Relaxed structures from a DFT study of these cases:
- a Si dangling bond (backed by three Si, a centre of the Pb family) with B in place of the Si near the interface of SiO2 on Si(001) (model 3)
- a Si dangling bond (backed by three Si, a centre of the Pb family) near the interface of SiO2 on Si(001) (model 3)

They can include metastable forms and reference structures, such as a clean host or a free molecule. Learned potentials proposed many of the starting structures, and made any amorphous part.

A periodic cell (BH5O69Si132, charge -2), relaxed in r2SCAN:
207
Lattice="10.8886 0 0 0 10.8886 0 0.5359 0.1607 30.0152" pbc="T T T"
O 2.815 8.187 0.14
O 8.325 2.699 0.245
Si 1.659 7.101 0.623
Si 3.934 9.305 0.642
Si 1.3 1.296 0.741
Si 4.405 4.11 0.655
Si 7.253 1.566 0.798
Si 9.435 3.769 0.85
Si 7.472 7.38 0.802
Si 9.149 9.105 0.77
Si 2.823 5.411 1.859
Si 2.837 0.025 1.981
Si 8.342 5.513 1.987
Si 0.098 8.209 1.986
Si 5.584 8.211 1.955
Si 5.685 2.775 2.073
Si 8.305 10.844 2.113
Si 0.048 2.615 2.19
Si 4.236 1.382 3.342
Si 1.502 4.079 3.336
Si 4.23 6.762 3.277
Si 6.999 4.162 3.421
Si 9.731 6.786 3.399
Si 1.469 9.56 3.369
Si 6.851 9.562 3.428
Si 9.636 1.264 3.538
Si 2.87 8.146 4.647
Si 2.87 2.733 4.698
Si 0.18 5.424 4.747
Si 5.568 5.468 4.732
Si 8.295 8.163 4.692
Si 5.544 0.038 4.775
Si 8.304 2.736 4.77
Si 0.157 10.844 4.825
Si 1.524 1.368 6.102
Si 6.934 1.386 6.124
Si 4.226 4.084 6.086
Si 9.701 4.063 6.113
Si 1.542 6.803 6.079
Si 6.95 6.818 6.091
Si 4.198 9.504 6.076
Si 9.648 9.483 6.119
Si 8.319 5.433 7.431
Si 0.15 8.134 7.438
Si 5.584 8.174 7.446
Si 2.863 10.873 7.44
Si 0.162 2.706 7.473
Si 5.58 2.741 7.46
Si 2.886 5.446 7.456
Si 8.306 10.886 7.456
Si 9.672 1.35 8.838
Si 4.219 1.364 8.788
Si 1.528 4.071 8.82
Si 6.963 4.087 8.819
Si 4.243 6.809 8.836
Si 9.686 6.777 8.802
Si 1.495 9.514 8.802
Si 6.936 9.537 8.825
Si 8.319 8.144 10.139
Si 2.895 2.71 10.178
Si 8.307 2.721 10.196
Si 5.616 5.439 10.192
Si 11.045 5.418 10.164
Si 2.864 8.178 10.181
Si 5.567 10.921 10.163
Si 11.046 10.865 10.181
Si 1.543 1.337 11.533
Si 1.531 6.757 11.527
Si 9.681 9.474 11.51
Si 4.219 9.572 11.537
Si 6.906 1.381 11.556
Si 4.279 4.048 11.554
Si 9.702 4.071 11.55
Si 6.985 6.802 11.552
Si 5.606 8.209 12.84
Si 8.249 10.818 12.807
Si 11.085 2.698 12.872
Si 2.951 5.44 12.892
Si 8.349 5.434 12.931
Si 11.023 8.079 12.868
Si 5.586 2.729 13.017
Si 2.874 10.908 12.97
Si 9.62 1.299 14.073
Si 1.592 4.058 14.231
Si 4.282 6.901 14.234
Si 1.507 9.407 14.198
Si 9.689 6.784 14.338
Si 6.9 9.539 14.273
Si 4.229 1.357 14.434
Si 6.986 4.143 14.356
Si 10.913 10.734 15.389
Si 8.368 2.631 15.543
Si 11.157 5.419 15.603
Si 8.269 8.177 15.645
Si 5.797 5.768 15.656
Si 2.995 8.292 15.659
Si 3.075 2.964 15.759
Si 5.49 10.748 15.772
O 1.088 0.859 16.125
B 4.359 9.336 16.632
Si 10.126 3.647 16.758
Si 7.227 1.077 16.931
Si 4.251 4.625 16.86
Si 1.878 6.616 16.904
Si 9.418 9.739 16.897
Si 0.839 2.012 17.229
O 2.353 2.609 17.255
Si 6.901 7.16 17.277
O 3.047 5.59 17.444
O 8.361 10.88 17.454
O 5.04 3.99 18.145
H 9.741 4.006 18.139
O 6.78 1.97 18.241
O 1.122 7.193 18.24
Si 5.269 8.638 18.202
O 10.03 8.989 18.235
O 11.212 1.237 18.56
Si 6.338 3.387 18.877
O 7.578 4.442 18.925
O 9.593 6.424 18.941
Si 10.648 7.665 18.946
Si 8.008 6.019 19.107
O 5.876 9.892 19.127
O 4.606 7.639 19.377
Si 10.913 1.239 20.134
O 5.861 3.111 20.39
O 9.321 1.183 20.49
O 11.038 8.114 20.462
Si 5.611 10.412 20.63
O 0.656 2.596 20.716
O 7.784 6.311 20.721
O 4.627 0.8 20.762
O 0.683 10.773 20.754
O 3.257 2.991 21
Si 4.517 7.693 20.99
Si 4.713 2.348 21.217
O 7.016 10.88 21.27
O 1.581 4.969 21.413
O 3.014 7.277 21.439
Si 10.912 9.432 21.384
O 4.918 9.197 21.465
Si 8.561 0.242 21.578
Si 1.786 3.352 21.572
O 9.328 9.706 21.622
O 5.492 6.666 21.779
Si 6.973 6.121 22.108
Si 2.332 6.095 22.298
O 6.936 4.572 22.614
O 5.188 2.522 22.764
O 0.748 9.181 22.804
O 8.682 0.945 23.025
O 1.56 2.833 23.085
O 3.483 5.285 23.107
O 1.348 6.71 23.419
O 7.596 6.973 23.354
Si 6.18 3.51 23.583
H 2.001 3.269 23.822
Si 0.615 8.047 23.943
O 9.962 7.691 24.17
O 7.202 2.584 24.428
Si 8.069 1.218 24.484
Si 3.91 5.135 24.647
O 5.318 4.357 24.664
Si 8.521 7.212 24.664
O 7.158 10.826 24.935
O 2.728 4.233 25.31
O 4.049 6.586 25.327
O 1.251 8.569 25.32
O 9.319 1.449 25.488
O 8.68 5.823 25.503
O 7.941 8.384 25.637
O 5.423 8.844 25.752
H 2.764 10.545 25.777
Si 6.872 9.571 25.932
O 0.751 2.701 26.165
Si 4.525 7.667 26.438
Si 2.088 9.414 26.42
Si 10.141 2.241 26.631
Si 2.031 3.579 26.619
O 9.332 3.616 26.956
Si 8.954 5.199 26.978
O 3.208 8.394 27.041
O 3.126 2.628 27.325
O 5.297 4.152 27.421
O 6.937 10.187 27.434
O 5.376 6.834 27.547
O 1.078 9.982 27.546
O 1.629 4.789 27.598
O 5.37 1.438 27.744
O 10.185 6.025 27.666
O 7.595 5.38 27.824
O 10.323 1.19 27.855
Si 4.574 2.818 28.022
Si 6.013 5.448 28.115
Si 6.151 0.227 28.513
Si 0.565 5.53 28.568
Si 11.012 10.786 28.582
O 9.922 9.757 29.2
O 1.362 6.726 29.303
O 5.096 10.176 29.303
H 7.719 7.291 29.384
O 7.205 0.931 29.501
O 4.427 3.113 29.603
O 10.882 4.442 29.602
O 5.764 5.353 29.715
H 2.374 2.413 29.784
O 0.97 0.383 29.859

A periodic cell (BH5O69Si132, charge -1, net moment 1 μB), relaxed in r2SCAN:
207
Lattice="10.8886 0 0 0 10.8886 0 0.5359 0.1607 30.0152" pbc="T T T"
O 2.816 8.187 0.141
O 8.324 2.703 0.246
Si 4.402 4.114 0.629
Si 1.656 7.1 0.6
Si 3.936 9.31 0.622
Si 1.29 1.291 0.711
Si 9.148 9.107 0.746
Si 7.25 1.564 0.776
Si 9.435 3.778 0.828
Si 7.463 7.379 0.774
Si 2.823 5.412 1.849
Si 5.585 8.21 1.945
Si 2.833 0.03 1.965
Si 8.333 5.519 1.976
Si 0.1 8.209 1.971
Si 5.679 2.774 2.057
Si 8.306 10.847 2.101
Si 0.053 2.625 2.172
Si 4.236 1.38 3.331
Si 1.501 4.085 3.329
Si 4.232 6.76 3.267
Si 6.993 4.16 3.406
Si 9.728 6.788 3.385
Si 1.47 9.563 3.354
Si 6.853 9.562 3.416
Si 9.645 1.267 3.52
Si 2.869 8.149 4.649
Si 2.869 2.734 4.702
Si 0.178 5.431 4.748
Si 5.571 5.466 4.733
Si 8.293 8.164 4.702
Si 5.546 0.038 4.774
Si 8.307 2.734 4.77
Si 0.159 10.846 4.823
Si 1.521 1.369 6.105
Si 6.933 1.386 6.124
Si 4.226 4.088 6.089
Si 9.7 4.069 6.113
Si 1.539 6.809 6.082
Si 6.948 6.816 6.096
Si 4.197 9.509 6.079
Si 9.649 9.49 6.123
Si 8.318 5.435 7.446
Si 0.16 2.709 7.484
Si 5.581 2.741 7.472
Si 2.883 5.45 7.466
Si 0.15 8.14 7.454
Si 5.583 8.176 7.46
Si 2.861 10.876 7.454
Si 8.305 10.891 7.47
Si 4.223 1.36 8.803
Si 1.53 4.072 8.83
Si 6.965 4.086 8.832
Si 4.244 6.806 8.848
Si 9.689 6.776 8.814
Si 1.498 9.516 8.819
Si 6.94 9.538 8.836
Si 9.674 1.349 8.851
Si 2.897 2.712 10.194
Si 8.31 2.72 10.214
Si 5.619 5.439 10.206
Si 11.05 5.418 10.18
Si 8.321 8.142 10.155
Si 2.866 8.177 10.199
Si 5.569 10.918 10.18
Si 11.045 10.866 10.2
Si 1.543 1.341 11.549
Si 1.531 6.759 11.544
Si 9.675 9.478 11.529
Si 6.906 1.381 11.572
Si 4.276 4.058 11.571
Si 9.7 4.076 11.567
Si 6.984 6.804 11.564
Si 4.217 9.574 11.556
Si 8.246 10.82 12.827
Si 11.083 2.701 12.89
Si 2.946 5.441 12.912
Si 8.348 5.439 12.947
Si 11.022 8.082 12.885
Si 5.606 8.209 12.857
Si 5.586 2.734 13.033
Si 2.874 10.911 12.985
Si 9.621 1.297 14.088
Si 4.284 6.895 14.248
Si 1.514 9.403 14.211
Si 1.593 4.056 14.25
Si 6.904 9.537 14.29
Si 4.235 1.355 14.446
Si 6.992 4.142 14.37
Si 9.692 6.782 14.354
Si 10.92 10.733 15.4
Si 8.375 2.633 15.559
Si 11.158 5.415 15.621
Si 5.8 5.763 15.668
Si 8.276 8.177 15.658
Si 3.001 8.291 15.671
Si 3.079 2.961 15.774
Si 5.491 10.748 15.785
O 1.095 0.875 16.109
B 4.32 9.378 16.672
Si 10.131 3.645 16.779
Si 7.227 1.077 16.942
Si 4.252 4.623 16.875
Si 1.879 6.619 16.917
Si 9.425 9.742 16.913
Si 0.845 2.007 17.237
O 2.359 2.605 17.267
Si 6.901 7.162 17.286
O 3.047 5.59 17.448
O 8.364 10.881 17.456
O 6.78 1.972 18.246
O 5.041 3.988 18.154
H 9.743 4.003 18.157
O 1.123 7.197 18.248
Si 5.262 8.646 18.208
O 10.033 8.99 18.246
O 11.212 1.208 18.55
Si 6.341 3.388 18.887
O 7.579 4.446 18.919
O 9.592 6.425 18.938
Si 10.649 7.665 18.959
Si 8.009 6.021 19.111
O 5.89 9.889 19.131
O 4.606 7.64 19.376
Si 10.919 1.229 20.128
O 5.868 3.111 20.399
O 9.327 1.177 20.483
O 11.036 8.109 20.474
Si 5.618 10.41 20.634
O 0.667 2.593 20.686
O 7.783 6.314 20.719
O 4.634 0.798 20.76
O 0.691 10.768 20.757
O 3.263 2.989 21.001
Si 4.515 7.693 20.99
Si 4.717 2.345 21.221
O 7.022 10.878 21.274
O 1.582 4.968 21.391
O 3.01 7.28 21.434
Si 10.917 9.431 21.394
O 4.922 9.195 21.466
Si 8.566 0.245 21.579
Si 1.786 3.351 21.555
O 9.335 9.71 21.637
O 5.486 6.659 21.773
Si 6.968 6.119 22.104
Si 2.328 6.092 22.283
O 6.939 4.57 22.612
O 5.193 2.516 22.768
O 0.756 9.178 22.814
O 8.686 0.962 23.02
O 1.541 2.838 23.068
O 3.481 5.281 23.092
O 7.586 6.975 23.35
O 1.344 6.698 23.409
Si 6.182 3.51 23.582
H 1.995 3.266 23.8
Si 0.615 8.034 23.939
O 9.96 7.68 24.161
O 7.202 2.59 24.437
Si 8.068 1.223 24.477
Si 3.909 5.138 24.63
O 5.317 4.361 24.659
Si 8.517 7.21 24.653
O 7.158 10.828 24.923
O 2.727 4.237 25.298
O 4.045 6.589 25.314
O 1.243 8.543 25.327
O 9.314 1.443 25.492
O 8.67 5.819 25.495
O 7.943 8.381 25.631
O 5.423 8.847 25.739
H 2.748 10.537 25.755
Si 6.874 9.569 25.912
O 0.749 2.7 26.155
Si 4.525 7.669 26.42
Si 2.085 9.403 26.407
Si 10.141 2.241 26.621
Si 2.031 3.578 26.6
O 9.334 3.615 26.958
Si 8.952 5.197 26.964
O 3.213 8.397 27.037
O 3.125 2.626 27.311
O 5.3 4.151 27.413
O 6.94 10.183 27.42
O 5.377 6.836 27.532
O 1.084 9.975 27.547
O 1.633 4.784 27.59
O 5.371 1.439 27.737
O 10.183 6.027 27.654
O 7.599 5.379 27.826
O 10.329 1.194 27.855
Si 4.572 2.819 28.004
Si 6.014 5.451 28.096
Si 6.154 0.225 28.489
Si 0.566 5.532 28.542
Si 11.008 10.781 28.565
O 9.91 9.751 29.18
O 1.36 6.728 29.287
O 5.1 10.177 29.291
H 7.717 7.298 29.355
O 7.209 0.923 29.487
O 4.418 3.113 29.591
O 10.885 4.452 29.592
H 2.36 2.387 29.734
O 5.76 5.359 29.701
O 0.943 0.362 29.87

A periodic cell (BH5O69Si132), relaxed in r2SCAN:
207
Lattice="10.8886 0 0 0 10.8886 0 0.5359 0.1607 30.0152" pbc="T T T"
O 2.808 8.188 0.145
O 8.317 2.704 0.248
Si 4.395 4.114 0.631
Si 1.648 7.1 0.599
Si 3.927 9.312 0.621
Si 1.28 1.295 0.713
Si 9.139 9.108 0.745
Si 7.243 1.566 0.776
Si 9.43 3.78 0.826
Si 7.454 7.382 0.773
Si 2.816 5.414 1.85
Si 5.576 8.212 1.945
Si 2.825 0.033 1.965
Si 8.326 5.521 1.973
Si 0.092 8.21 1.97
Si 5.672 2.776 2.057
Si 8.298 10.849 2.102
Si 0.045 2.628 2.176
Si 4.228 1.382 3.33
Si 1.494 4.088 3.33
Si 4.225 6.762 3.267
Si 6.988 4.162 3.405
Si 9.721 6.789 3.383
Si 1.462 9.565 3.352
Si 6.845 9.563 3.416
Si 9.637 1.269 3.521
Si 2.862 8.153 4.647
Si 2.863 2.736 4.7
Si 0.171 5.434 4.748
Si 5.565 5.468 4.73
Si 8.287 8.165 4.7
Si 5.537 0.039 4.773
Si 8.3 2.737 4.769
Si 0.152 10.848 4.822
Si 1.515 1.371 6.103
Si 6.925 1.387 6.121
Si 4.22 4.089 6.086
Si 9.692 4.072 6.113
Si 1.532 6.812 6.079
Si 6.941 6.818 6.094
Si 4.189 9.512 6.08
Si 9.642 9.492 6.12
Si 8.31 5.438 7.445
Si 0.154 2.711 7.482
Si 5.575 2.743 7.469
Si 2.876 5.452 7.461
Si 0.144 8.142 7.452
Si 5.577 8.177 7.458
Si 2.852 10.881 7.457
Si 8.299 10.893 7.465
Si 4.217 1.367 8.805
Si 9.667 1.351 8.847
Si 1.524 4.074 8.825
Si 6.959 4.085 8.828
Si 4.238 6.806 8.843
Si 9.685 6.778 8.812
Si 1.489 9.517 8.819
Si 6.935 9.539 8.832
Si 2.89 2.721 10.195
Si 8.307 2.724 10.21
Si 5.612 5.437 10.202
Si 11.044 5.417 10.177
Si 8.316 8.144 10.152
Si 2.859 8.175 10.192
Si 5.567 10.921 10.174
Si 11.033 10.868 10.201
Si 1.532 1.348 11.54
Si 1.524 6.76 11.539
Si 9.662 9.478 11.535
Si 4.211 9.576 11.541
Si 6.901 1.385 11.566
Si 4.27 4.067 11.58
Si 9.696 4.078 11.566
Si 6.984 6.797 11.555
Si 5.601 8.209 12.837
Si 8.243 10.836 12.833
Si 11.079 2.704 12.89
Si 2.926 5.444 12.923
Si 8.344 5.438 12.948
Si 11.014 8.076 12.883
Si 5.585 2.734 13.032
Si 2.87 10.913 12.965
Si 9.628 1.299 14.099
Si 4.309 6.883 14.238
Si 1.508 9.416 14.187
Si 1.585 4.048 14.26
Si 6.914 9.507 14.27
Si 4.218 1.354 14.427
Si 6.998 4.131 14.37
Si 9.694 6.773 14.357
Si 10.925 10.731 15.409
Si 8.386 2.635 15.571
Si 11.146 5.4 15.634
Si 5.795 5.741 15.667
Si 8.289 8.18 15.66
Si 2.964 8.265 15.651
Si 3.078 2.953 15.78
Si 5.516 10.766 15.762
O 1.113 0.858 16.124
B 4.384 9.303 16.603
Si 10.136 3.632 16.808
Si 4.245 4.615 16.885
Si 1.857 6.597 16.935
Si 9.431 9.745 16.924
Si 7.244 1.087 16.957
Si 0.854 1.991 17.255
O 2.369 2.591 17.274
Si 6.901 7.151 17.256
O 3.042 5.588 17.453
O 8.362 10.877 17.466
O 6.771 1.976 18.248
O 5.031 3.985 18.164
H 9.748 3.989 18.187
Si 5.268 8.63 18.239
O 1.113 7.197 18.257
O 10.035 8.994 18.252
O 0.332 1.188 18.559
Si 6.334 3.391 18.899
O 7.565 4.46 18.902
O 9.568 6.437 18.92
Si 10.638 7.667 18.974
Si 7.994 6.027 19.129
O 5.821 9.919 19.113
O 4.615 7.625 19.382
Si 10.926 1.219 20.143
O 5.874 3.114 20.408
O 9.333 1.17 20.485
O 11.02 8.103 20.486
Si 5.601 10.421 20.644
O 0.678 2.586 20.683
O 7.772 6.319 20.726
O 4.629 0.812 20.778
O 0.695 10.754 20.764
O 3.268 3.007 21
Si 4.507 7.685 21.008
Si 4.716 2.361 21.241
O 7.029 10.857 21.234
O 1.571 4.965 21.406
O 3.002 7.27 21.427
Si 10.915 9.426 21.416
O 4.908 9.196 21.457
Si 8.563 0.244 21.583
Si 1.788 3.35 21.566
O 9.335 9.712 21.654
O 5.487 6.663 21.782
Si 6.968 6.123 22.126
Si 2.323 6.087 22.298
O 6.94 4.574 22.62
O 5.192 2.53 22.782
O 0.761 9.171 22.825
O 8.65 0.975 23.013
O 1.551 2.817 23.07
O 3.483 5.284 23.097
O 1.347 6.7 23.424
O 7.591 6.987 23.355
Si 6.183 3.521 23.603
H 1.989 3.245 23.814
Si 0.617 8.033 23.961
O 9.961 7.679 24.171
Si 8.058 1.225 24.486
O 7.197 2.597 24.456
Si 3.901 5.141 24.642
O 5.319 4.38 24.67
Si 8.517 7.214 24.667
O 7.149 10.828 24.923
O 2.724 4.225 25.295
O 4.024 6.592 25.326
O 1.245 8.547 25.343
O 9.315 1.439 25.484
O 8.659 5.819 25.499
O 7.944 8.388 25.638
O 5.421 8.841 25.735
H 2.745 10.545 25.762
Si 6.867 9.57 25.917
O 0.743 2.698 26.153
Si 4.52 7.672 26.427
Si 2.087 9.413 26.421
Si 10.136 2.239 26.619
Si 2.023 3.576 26.601
O 9.326 3.612 26.954
Si 8.943 5.193 26.968
O 3.217 8.408 27.05
O 3.114 2.626 27.32
O 5.286 4.154 27.418
O 6.93 10.185 27.422
O 5.376 6.838 27.535
O 1.625 4.788 27.583
O 1.085 9.982 27.56
O 5.364 1.442 27.739
O 10.172 6.025 27.658
O 7.591 5.372 27.832
O 10.319 1.195 27.855
Si 4.562 2.82 28.008
Si 6.006 5.45 28.099
Si 6.146 0.228 28.491
Si 0.559 5.532 28.541
Si 11 10.786 28.57
O 9.903 9.752 29.183
O 1.353 6.728 29.287
O 5.093 10.18 29.295
H 7.706 7.3 29.355
O 7.202 0.924 29.49
O 4.41 3.112 29.597
O 10.884 4.451 29.594
H 2.351 2.394 29.739
O 5.751 5.361 29.706
O 0.926 0.37 29.881

A periodic cell (BH5O69Si132), relaxed in HSE06:
207
Lattice="10.8886 0 0 0 10.8886 0 0.5359 0.1607 30.0152" pbc="T T T"
O 2.817 8.182 0.178
O 8.315 2.706 0.283
Si 4.405 4.122 0.644
Si 1.659 7.094 0.625
Si 1.286 1.287 0.73
Si 3.933 9.307 0.65
Si 7.245 1.563 0.799
Si 7.467 7.382 0.81
Si 9.152 9.111 0.772
Si 9.429 3.778 0.856
Si 2.83 5.416 1.874
Si 2.821 0.022 1.989
Si 8.329 5.518 2.006
Si 0.098 8.204 1.992
Si 5.583 8.209 1.97
Si 5.67 2.773 2.073
Si 8.302 10.848 2.123
Si 0.05 2.621 2.192
Si 4.227 1.378 3.344
Si 1.5 4.084 3.341
Si 4.232 6.762 3.29
Si 6.985 4.158 3.423
Si 9.726 6.787 3.404
Si 1.463 9.557 3.375
Si 6.849 9.563 3.434
Si 9.64 1.268 3.538
Si 2.864 2.732 4.712
Si 5.567 5.465 4.747
Si 2.865 8.149 4.664
Si 8.289 8.163 4.712
Si 5.538 0.039 4.784
Si 8.3 2.734 4.78
Si 0.178 5.429 4.759
Si 0.153 10.844 4.836
Si 1.516 1.369 6.112
Si 6.926 1.385 6.129
Si 4.22 4.086 6.095
Si 9.694 4.07 6.119
Si 1.535 6.808 6.09
Si 6.944 6.816 6.103
Si 4.191 9.511 6.089
Si 9.642 9.49 6.129
Si 8.313 5.436 7.448
Si 0.153 2.709 7.485
Si 5.576 2.741 7.472
Si 2.877 5.449 7.467
Si 0.144 8.139 7.453
Si 5.578 8.176 7.462
Si 2.853 10.879 7.461
Si 8.298 10.891 7.469
Si 9.666 1.349 8.846
Si 4.218 1.365 8.804
Si 1.523 4.072 8.826
Si 6.96 4.083 8.826
Si 4.238 6.804 8.843
Si 9.685 6.776 8.811
Si 1.488 9.515 8.817
Si 6.935 9.538 8.832
Si 8.316 8.142 10.146
Si 2.89 2.72 10.189
Si 8.304 2.721 10.205
Si 5.612 5.434 10.195
Si 11.043 5.417 10.171
Si 2.857 8.173 10.187
Si 5.567 10.921 10.169
Si 11.031 10.866 10.194
Si 1.531 1.345 11.527
Si 1.522 6.76 11.532
Si 6.981 6.797 11.543
Si 9.661 9.477 11.525
Si 4.208 9.576 11.529
Si 6.898 1.383 11.561
Si 4.268 4.065 11.569
Si 9.692 4.078 11.552
Si 5.596 8.207 12.817
Si 8.241 10.831 12.822
Si 11.075 2.703 12.867
Si 2.926 5.443 12.907
Si 8.34 5.437 12.929
Si 11.011 8.078 12.872
Si 2.867 10.912 12.95
Si 5.58 2.733 13.02
Si 9.629 1.3 14.077
Si 1.58 4.045 14.232
Si 4.306 6.885 14.22
Si 1.506 9.421 14.175
Si 6.991 4.134 14.348
Si 9.685 6.773 14.334
Si 6.905 9.502 14.252
Si 4.211 1.35 14.412
Si 10.916 10.732 15.392
Si 8.38 2.635 15.536
Si 11.142 5.4 15.595
Si 5.789 5.742 15.646
Si 8.27 8.168 15.638
Si 2.96 8.26 15.629
Si 5.514 10.765 15.739
Si 3.062 2.95 15.754
O 1.091 0.836 16.145
B 4.384 9.296 16.589
Si 10.127 3.637 16.765
Si 7.24 1.091 16.924
Si 4.233 4.612 16.852
Si 1.848 6.591 16.902
Si 9.412 9.737 16.886
Si 0.839 2 17.242
O 2.354 2.594 17.244
Si 6.892 7.143 17.244
O 3.033 5.586 17.417
O 8.354 10.877 17.425
O 5.029 3.985 18.123
H 9.727 4.013 18.133
O 6.767 1.985 18.209
O 1.091 7.188 18.215
Si 5.269 8.624 18.233
O 10.023 8.983 18.204
O 11.201 1.248 18.569
Si 6.322 3.392 18.868
O 7.553 4.459 18.885
O 9.555 6.442 18.911
Si 10.627 7.668 18.939
Si 7.986 6.021 19.12
O 5.813 9.916 19.103
O 4.625 7.625 19.384
Si 10.911 1.244 20.15
O 5.849 3.114 20.372
O 11.024 8.123 20.439
O 9.322 1.188 20.5
Si 5.593 10.424 20.629
O 0.66 2.598 20.719
O 7.765 6.302 20.716
O 0.681 10.769 20.741
O 4.622 0.813 20.754
O 3.252 3 20.999
Si 4.515 7.691 21.007
Si 4.704 2.36 21.218
O 7.02 10.859 21.22
O 1.573 4.965 21.436
O 3.016 7.258 21.424
O 4.895 9.207 21.445
Si 10.906 9.435 21.377
Si 8.553 0.237 21.575
Si 1.784 3.35 21.587
O 9.325 9.707 21.607
O 5.508 6.696 21.796
Si 6.978 6.126 22.127
Si 2.329 6.095 22.31
O 6.918 4.58 22.621
O 5.194 2.524 22.752
O 0.743 9.18 22.788
O 8.646 0.925 23.023
O 1.567 2.812 23.088
O 3.483 5.298 23.117
O 1.355 6.729 23.421
O 7.632 6.971 23.351
Si 6.172 3.508 23.588
H 1.982 3.254 23.833
Si 0.624 8.065 23.946
O 9.977 7.707 24.196
O 7.195 2.584 24.423
Si 8.057 1.218 24.487
O 5.299 4.337 24.669
Si 3.902 5.131 24.656
Si 8.536 7.222 24.674
O 7.149 10.835 24.957
O 2.711 4.238 25.313
O 4.056 6.575 25.342
O 1.272 8.61 25.303
O 9.316 1.46 25.474
O 8.69 5.836 25.515
O 7.938 8.392 25.633
O 5.423 8.836 25.761
H 2.781 10.575 25.819
Si 6.866 9.57 25.937
O 0.75 2.694 26.175
Si 4.524 7.663 26.443
Si 2.099 9.427 26.426
Si 10.137 2.239 26.621
Si 2.026 3.576 26.62
O 9.336 3.616 26.959
Si 8.958 5.199 26.98
O 3.208 8.392 27.042
O 3.131 2.637 27.327
O 5.313 4.147 27.435
O 6.921 10.181 27.444
O 1.623 4.772 27.615
O 5.371 6.831 27.558
O 1.077 9.969 27.561
O 10.185 6.018 27.683
O 10.31 1.176 27.841
O 5.364 1.441 27.777
O 7.601 5.387 27.832
Si 4.572 2.826 28.026
Si 6.02 5.45 28.113
Si 6.148 0.226 28.519
Si 0.565 5.523 28.57
Si 11.002 10.782 28.571
O 9.918 9.753 29.211
O 1.367 6.71 29.319
O 5.103 10.182 29.333
H 7.724 7.289 29.395
O 7.206 0.921 29.514
O 4.405 3.135 29.608
O 10.879 4.457 29.628
O 5.772 5.357 29.719
H 2.386 2.392 29.781
O 0.939 0.387 29.864
